Relaxed structures: P4/mmm TaRu(101) on F-43m ZnTe(100)

8 cells of TaRu(101) on 6 of ZnTe(100), with [010] along [001]; the film is strained by +0.4% and +0.0% in the plane and −0.1% along its normal. The learned potential PET-MAD placed the film on the substrate, for up to three pairs of terminations. DFT then relaxed up to 6 Å on each side of the interface, with the rest of the substrate held and the rest of the film rigid, and the same atoms of each slab alone.

The interface (48 Ru, 48 Ta, 36 Te and 36 Zn atoms), relaxed in r2SCAN+rVV10:
168
Lattice="4.303 4.303 0 -12.909 12.909 0 0 0 43.2" pbc="T T F"
Zn -0.003 0.005 7.051
Te 0.002 2.439 7.099
Zn -4.306 4.308 7.051
Te 0.004 6.177 7.095
Te -4.301 6.742 7.099
Zn -8.609 8.611 7.051
Te -4.299 10.48 7.095
Te -8.604 11.045 7.099
Te -8.602 14.783 7.095
Zn -2.15 2.154 8.69
Zn -6.453 6.457 8.69
Zn -2.148 6.455 8.688
Zn -10.756 10.76 8.69
Zn -6.45 10.758 8.688
Zn -10.754 15.061 8.688
Te -2.165 4.304 10.226
Te 2.165 4.303 10.226
Te -6.468 8.607 10.226
Te -2.138 8.606 10.226
Te -10.771 12.911 10.226
Te -6.441 12.909 10.226
Zn 0 0 11.751
Zn -4.303 4.303 11.751
Zn 0 4.303 11.751
Zn -8.606 8.606 11.751
Zn -4.303 8.606 11.751
Zn -8.606 12.909 11.751
Te 0 2.151 13.272
Te -4.303 6.455 13.272
Te 0 6.455 13.272
Te -8.606 10.758 13.272
Te -4.303 10.758 13.272
Te -8.606 15.06 13.272
Zn -2.151 2.151 14.793
Zn 2.151 2.151 14.793
Zn -6.455 6.454 14.793
Zn -2.151 6.454 14.793
Zn -10.758 10.758 14.793
Zn -6.455 10.757 14.793
Te -2.151 4.303 16.315
Te 2.152 4.303 16.315
Te -6.455 8.606 16.315
Te -2.151 8.606 16.315
Te -10.758 12.909 16.315
Te -6.455 12.909 16.315
Zn 0 0 17.836
Zn -4.303 4.303 17.836
Zn 0 4.303 17.836
Zn -8.606 8.606 17.836
Zn -4.303 8.606 17.836
Zn -8.606 12.909 17.836
Te -4.307 10.776 19.338
Te -8.51 15.056 19.337
Te -0.002 2.143 19.368
Te -4.111 6.445 19.388
Te -0.041 6.448 19.362
Te -8.693 10.765 19.371
Zn -6.374 6.527 20.655
Zn -10.69 14.906 20.727
Zn 2.141 6.03 20.781
Zn -6.488 10.771 20.794
Zn -6.482 15.078 21.092
Zn -1.998 6.263 21.324
Te -6.3 8.621 22.298
Te 2.387 3.953 22.441
Te -6.946 12.816 22.424
Te -2.084 9.007 22.605
Te -10.747 13.038 22.576
Zn -4.15 6.664 22.716
Te -2.779 3.305 22.855
Zn -0.576 5.205 22.986
Zn -8.911 9.667 23.015
Ta -4.422 4.782 24.702
Ta -2.259 6.905 24.735
Ta -8.738 13.301 24.686
Ta -1.184 1.495 24.813
Ta -10.873 11.165 24.841
Ta 0.965 3.634 24.884
Ta -7.608 7.99 24.884
Ta -5.503 10.151 24.856
Ru 0.422 6.408 25.006
Ru -2.915 9.706 25.045
Ru -5.995 12.808 24.991
Ru -11.539 13.93 24.998
Ru -9.261 15.994 24.988
Ru -1.674 4.175 25.082
Ru -5.032 7.534 25.095
Ru -8.173 10.703 25.098
Ru -9.83 12.319 26.948
Ru -0.121 2.589 27.027
Ru 2.007 4.795 26.973
Ru -3.321 5.823 26.961
Ru -1.193 7.991 26.951
Ru -6.57 9.108 27.044
Ru -4.435 11.25 27.025
Ru -7.662 14.435 26.961
Ta -2.779 3.127 27.243
Ta -5.959 6.319 27.186
Ta -3.813 8.462 27.19
Ta -9.206 9.596 27.239
Ta -7.057 11.771 27.234
Ta -12.472 12.76 27.172
Ta -10.3 14.92 27.151
Ta -0.621 5.278 27.262
Ta -0.828 1.164 29.302
Ta 1.327 3.313 29.297
Ta -4.073 4.404 29.311
Ta -1.918 6.567 29.316
Ta -7.279 7.624 29.308
Ta -5.127 9.778 29.308
Ta -10.537 10.853 29.306
Ta -8.391 13 29.306
Ru -1.326 3.821 29.545
Ru -4.561 7.048 29.532
Ru -2.413 9.204 29.536
Ru -7.783 10.283 29.547
Ru -11.03 13.496 29.539
Ru -8.881 15.65 29.526
Ru 0.826 5.97 29.553
Ru -5.63 12.43 29.552
Ru 0.312 2.174 31.648
Ta -2.377 2.712 31.648
Ru 2.463 4.325 31.648
Ta -0.226 4.863 31.648
Ru -2.915 5.401 31.648
Ta -5.605 5.939 31.648
Ru -0.764 7.553 31.648
Ta -3.453 8.091 31.648
Ru -6.143 8.628 31.648
Ta -8.832 9.166 31.648
Ru -3.991 10.78 31.648
Ta -6.68 11.318 31.648
Ru -9.37 11.856 31.648
Ta -12.059 12.393 31.648
Ru -7.218 14.007 31.648
Ta -9.908 14.545 31.648
Ta -0.723 1.061 33.926
Ta 1.428 3.213 33.926
Ru -1.256 3.745 33.908
Ta -3.95 4.288 33.926
Ru 0.896 5.896 33.908
Ta -1.799 6.44 33.926
Ru -4.483 6.972 33.908
Ta -7.178 7.516 33.926
Ru -2.332 9.124 33.908
Ta -5.026 9.667 33.926
Ru -7.71 10.199 33.908
Ta -10.405 10.743 33.926
Ru -5.559 12.351 33.908
Ta -8.253 12.894 33.926
Ru -10.938 13.427 33.908
Ru -8.786 15.578 33.908
Ru 0.357 2.127 35.96
Ru 2.508 4.279 35.96
Ru -2.871 5.354 35.96
Ru -0.719 7.506 35.96
Ru -6.098 8.582 35.96
Ru -3.946 10.733 35.96
Ru -9.325 11.809 35.96
Ru -7.173 13.96 35.96
Ta -2.332 2.68 36.169
Ta -0.181 4.831 36.169
Ta -5.559 5.907 36.169
Ta -3.408 8.059 36.169
Ta -8.787 9.134 36.169
Ta -6.635 11.286 36.169
Ta -12.014 12.362 36.169
Ta -9.862 14.513 36.169

The strained slab of P4/mmm TaRu(101) alone (48 Ru and 48 Ta atoms), relaxed in r2SCAN+rVV10:
96
Lattice="4.303 4.303 0 -12.909 12.909 0 0 0 25.6" pbc="T T F"
Ta -1.161 1.49 7.145
Ta 0.991 3.641 7.145
Ta -4.388 4.717 7.145
Ta -2.236 6.868 7.145
Ta -7.614 7.945 7.145
Ta -5.463 10.097 7.145
Ta -10.842 11.171 7.145
Ta -8.691 13.323 7.145
Ru -1.726 4.187 7.356
Ru 0.426 6.338 7.356
Ru -4.953 7.414 7.356
Ru -2.801 9.565 7.356
Ru -8.18 10.642 7.356
Ru -6.028 12.793 7.356
Ru -11.407 13.869 7.356
Ru -9.255 16.02 7.356
Ru -0.115 2.586 9.312
Ru 2.036 4.737 9.312
Ru -3.342 5.814 9.312
Ru -1.191 7.965 9.313
Ru -6.571 9.039 9.312
Ru -4.42 11.191 9.312
Ru -9.796 12.268 9.312
Ru -7.645 14.42 9.312
Ta -2.765 3.082 9.448
Ta -0.614 5.234 9.448
Ta -5.992 6.309 9.447
Ta -3.841 8.461 9.447
Ta -9.22 9.537 9.448
Ta -7.068 11.688 9.448
Ta -12.447 12.764 9.447
Ta -10.295 14.915 9.447
Ta -0.822 1.142 11.618
Ta 1.329 3.293 11.618
Ta -4.05 4.369 11.618
Ta -1.899 6.52 11.618
Ta -7.276 7.597 11.618
Ta -5.125 9.748 11.618
Ta -10.504 10.823 11.618
Ta -8.353 12.975 11.618
Ru -1.328 3.797 11.829
Ru 0.824 5.949 11.828
Ru -4.556 7.024 11.828
Ru -2.404 9.175 11.829
Ru -7.782 10.252 11.829
Ru -5.63 12.403 11.828
Ru -11.01 13.479 11.829
Ru -8.858 15.63 11.828
Ru 0.319 2.15 13.943
Ta -2.37 2.688 13.943
Ru 2.471 4.302 13.943
Ta -0.219 4.84 13.943
Ru -2.908 5.378 13.943
Ta -5.597 5.915 13.943
Ru -0.757 7.529 13.943
Ta -3.446 8.067 13.943
Ru -6.135 8.605 13.943
Ta -8.825 9.143 13.943
Ru -3.984 10.756 13.943
Ta -6.673 11.294 13.943
Ru -9.362 11.832 13.943
Ta -12.052 12.37 13.943
Ru -7.211 13.984 13.943
Ta -9.9 14.521 13.943
Ta -0.716 1.038 16.221
Ta 1.436 3.189 16.221
Ru -1.249 3.721 16.203
Ta -3.943 4.265 16.221
Ru 0.903 5.873 16.203
Ta -1.791 6.417 16.221
Ru -4.476 6.949 16.203
Ta -7.17 7.492 16.221
Ru -2.324 9.1 16.203
Ta -5.019 9.644 16.221
Ru -7.703 10.176 16.203
Ta -10.398 10.719 16.221
Ru -5.552 12.327 16.203
Ta -8.246 12.871 16.221
Ru -10.93 13.403 16.203
Ru -8.779 15.555 16.203
Ru 0.364 2.103 18.255
Ru 2.516 4.255 18.255
Ru -2.863 5.331 18.255
Ru -0.712 7.482 18.255
Ru -6.09 8.558 18.255
Ru -3.939 10.71 18.255
Ru -9.318 11.785 18.255
Ru -7.166 13.937 18.255
Ta -2.325 2.656 18.464
Ta -0.173 4.808 18.464
Ta -5.552 5.884 18.464
Ta -3.401 8.035 18.464
Ta -8.779 9.111 18.464
Ta -6.628 11.262 18.464
Ta -12.006 12.338 18.464
Ta -9.855 14.49 18.464

The interface (48 Ru, 48 Ta, 36 Te and 36 Zn atoms), relaxed in r2SCAN+rVV10:
168
Lattice="4.303 4.303 0 -12.909 12.909 0 0 0 44.8" pbc="T T F"
Te 0.005 6.438 7.003
Te -4.298 10.741 7.003
Te -8.601 15.044 7.003
Zn -1.569 6.461 8.929
Zn 1.576 6.464 8.934
Zn -5.872 10.764 8.929
Zn -2.727 10.767 8.934
Zn -10.175 15.067 8.929
Zn -7.03 15.07 8.934
Te -2.152 4.312 10.325
Te 2.153 4.307 10.323
Te -6.455 8.615 10.325
Te -2.15 8.61 10.323
Te -10.758 12.918 10.325
Te -6.453 12.913 10.323
Zn 0 0.021 11.864
Zn -4.303 4.324 11.864
Zn 0.001 4.281 11.861
Zn -8.606 8.627 11.864
Zn -4.302 8.584 11.861
Zn -8.605 12.887 11.861
Te 0 2.151 13.375
Te -4.303 6.455 13.375
Te 0 6.455 13.375
Te -8.606 10.758 13.375
Te -4.303 10.758 13.375
Te -8.606 15.06 13.375
Zn -2.151 2.151 14.896
Zn 2.151 2.151 14.896
Zn -6.455 6.454 14.896
Zn -2.151 6.454 14.896
Zn -10.758 10.758 14.896
Zn -6.455 10.757 14.896
Te -2.151 4.303 16.418
Te 2.152 4.303 16.418
Te -6.455 8.606 16.418
Te -2.151 8.606 16.418
Te -10.758 12.909 16.418
Te -6.455 12.909 16.418
Zn 0 0 17.939
Zn -4.303 4.303 17.939
Zn 0 4.303 17.939
Zn -8.606 8.606 17.939
Zn -4.303 8.606 17.939
Zn -8.606 12.909 17.939
Te 0 2.151 19.46
Te -4.303 6.455 19.46
Te 0 6.455 19.46
Te -8.606 10.758 19.46
Te -4.303 10.758 19.46
Te -8.606 15.06 19.46
Zn 2.117 2.232 20.886
Zn 2.187 6.38 20.889
Zn -2.183 6.483 21.027
Zn -2.122 10.698 21.024
Zn -6.485 10.827 21.023
Zn -6.422 15.024 21.02
Te -10.784 13.007 22.34
Te -2.113 4.198 22.363
Te 2.154 4.304 22.432
Te -6.463 8.614 22.499
Te -2.16 8.617 22.716
Te -6.456 12.908 22.72
Zn -0.011 5.034 23.869
Zn -8.577 16.486 23.854
Zn 0.041 7.566 24.209
Zn -8.659 13.961 24.2
Zn -4.58 9.003 24.306
Zn -4.05 12.525 24.303
Te 0.015 2.141 24.554
Te -3.649 6.084 24.564
Te -9.278 11.162 24.591
Ta -1.589 3.786 26.413
Ta 0.528 5.944 26.441
Ta -11.345 13.454 26.427
Ta -9.144 15.588 26.438
Ta -2.648 9.134 26.488
Ta -5.957 12.372 26.515
Ru -4.28 4.374 26.638
Ta -5.01 7.152 26.59
Ta -7.922 10.072 26.609
Ru -8.684 12.889 26.645
Ru 1.055 3.277 26.724
Ru 3.191 5.394 26.726
Ru -2.134 6.436 26.709
Ru -5.377 9.745 26.705
Ru -3.268 11.805 26.703
Ru -6.522 15.121 26.709
Ru -2.697 2.744 28.623
Ru -0.547 4.873 28.645
Ru -10.261 14.54 28.63
Ru -8.115 16.698 28.646
Ru -3.748 8.099 28.677
Ru -1.628 10.219 28.68
Ru -7.032 11.342 28.689
Ru -4.91 13.451 28.687
Ta 0.02 2.128 28.864
Ta 2.171 4.276 28.935
Ta -3.182 5.382 28.866
Ta -1.001 7.505 28.881
Ta -4.285 10.735 28.908
Ta -9.689 11.784 28.858
Ta -7.562 13.964 28.88
Ta -6.422 8.578 28.962
Ta -1.263 3.426 30.959
Ta 0.878 5.589 30.987
Ta -4.491 6.634 30.987
Ta -2.335 8.787 30.978
Ta -7.731 9.874 30.976
Ta -5.575 12.015 30.987
Ta -10.955 13.107 30.956
Ta -8.802 15.259 30.987
Ru -0.691 0.697 31.218
Ru 1.463 2.844 31.218
Ru -3.906 3.921 31.221
Ru -1.761 6.071 31.215
Ru -4.974 9.281 31.23
Ru -2.832 11.433 31.227
Ru -8.24 12.535 31.22
Ru -6.091 14.681 31.218
Ta 0.411 1.74 33.324
Ru -2.278 2.277 33.324
Ta 2.563 3.891 33.324
Ru -0.127 4.429 33.324
Ta -2.816 4.967 33.324
Ru -5.505 5.505 33.324
Ta -0.665 7.118 33.324
Ru -3.354 7.656 33.324
Ta -6.043 8.194 33.324
Ru -8.733 8.732 33.324
Ta -3.892 10.345 33.324
Ru -6.581 10.883 33.324
Ta -9.27 11.421 33.324
Ru -11.96 11.959 33.324
Ta -7.119 13.573 33.324
Ru -9.808 14.111 33.324
Ru -0.619 0.621 35.584
Ru 1.533 2.773 35.584
Ta -1.162 3.316 35.602
Ru -3.846 3.848 35.584
Ta 0.99 5.468 35.602
Ru -1.694 6 35.584
Ta -4.389 6.543 35.602
Ru -7.073 7.076 35.584
Ta -2.237 8.695 35.602
Ru -4.922 9.227 35.584
Ta -7.616 9.771 35.602
Ru -10.3 10.303 35.584
Ta -5.465 11.922 35.602
Ru -8.149 12.454 35.584
Ta -10.843 12.998 35.602
Ta -8.692 15.149 35.602
Ru -0.082 4.382 37.636
Ru 2.07 6.533 37.636
Ru -3.309 7.609 37.636
Ru -1.158 9.761 37.636
Ru -6.536 10.836 37.636
Ru -4.385 12.988 37.636
Ru -9.764 14.064 37.636
Ru -7.612 16.215 37.636
Ta 0.457 1.708 37.845
Ta 2.608 3.859 37.845
Ta -2.771 4.935 37.845
Ta -0.619 7.086 37.845
Ta -5.998 8.162 37.845
Ta -3.846 10.314 37.845
Ta -9.225 11.389 37.845
Ta -7.074 13.541 37.845
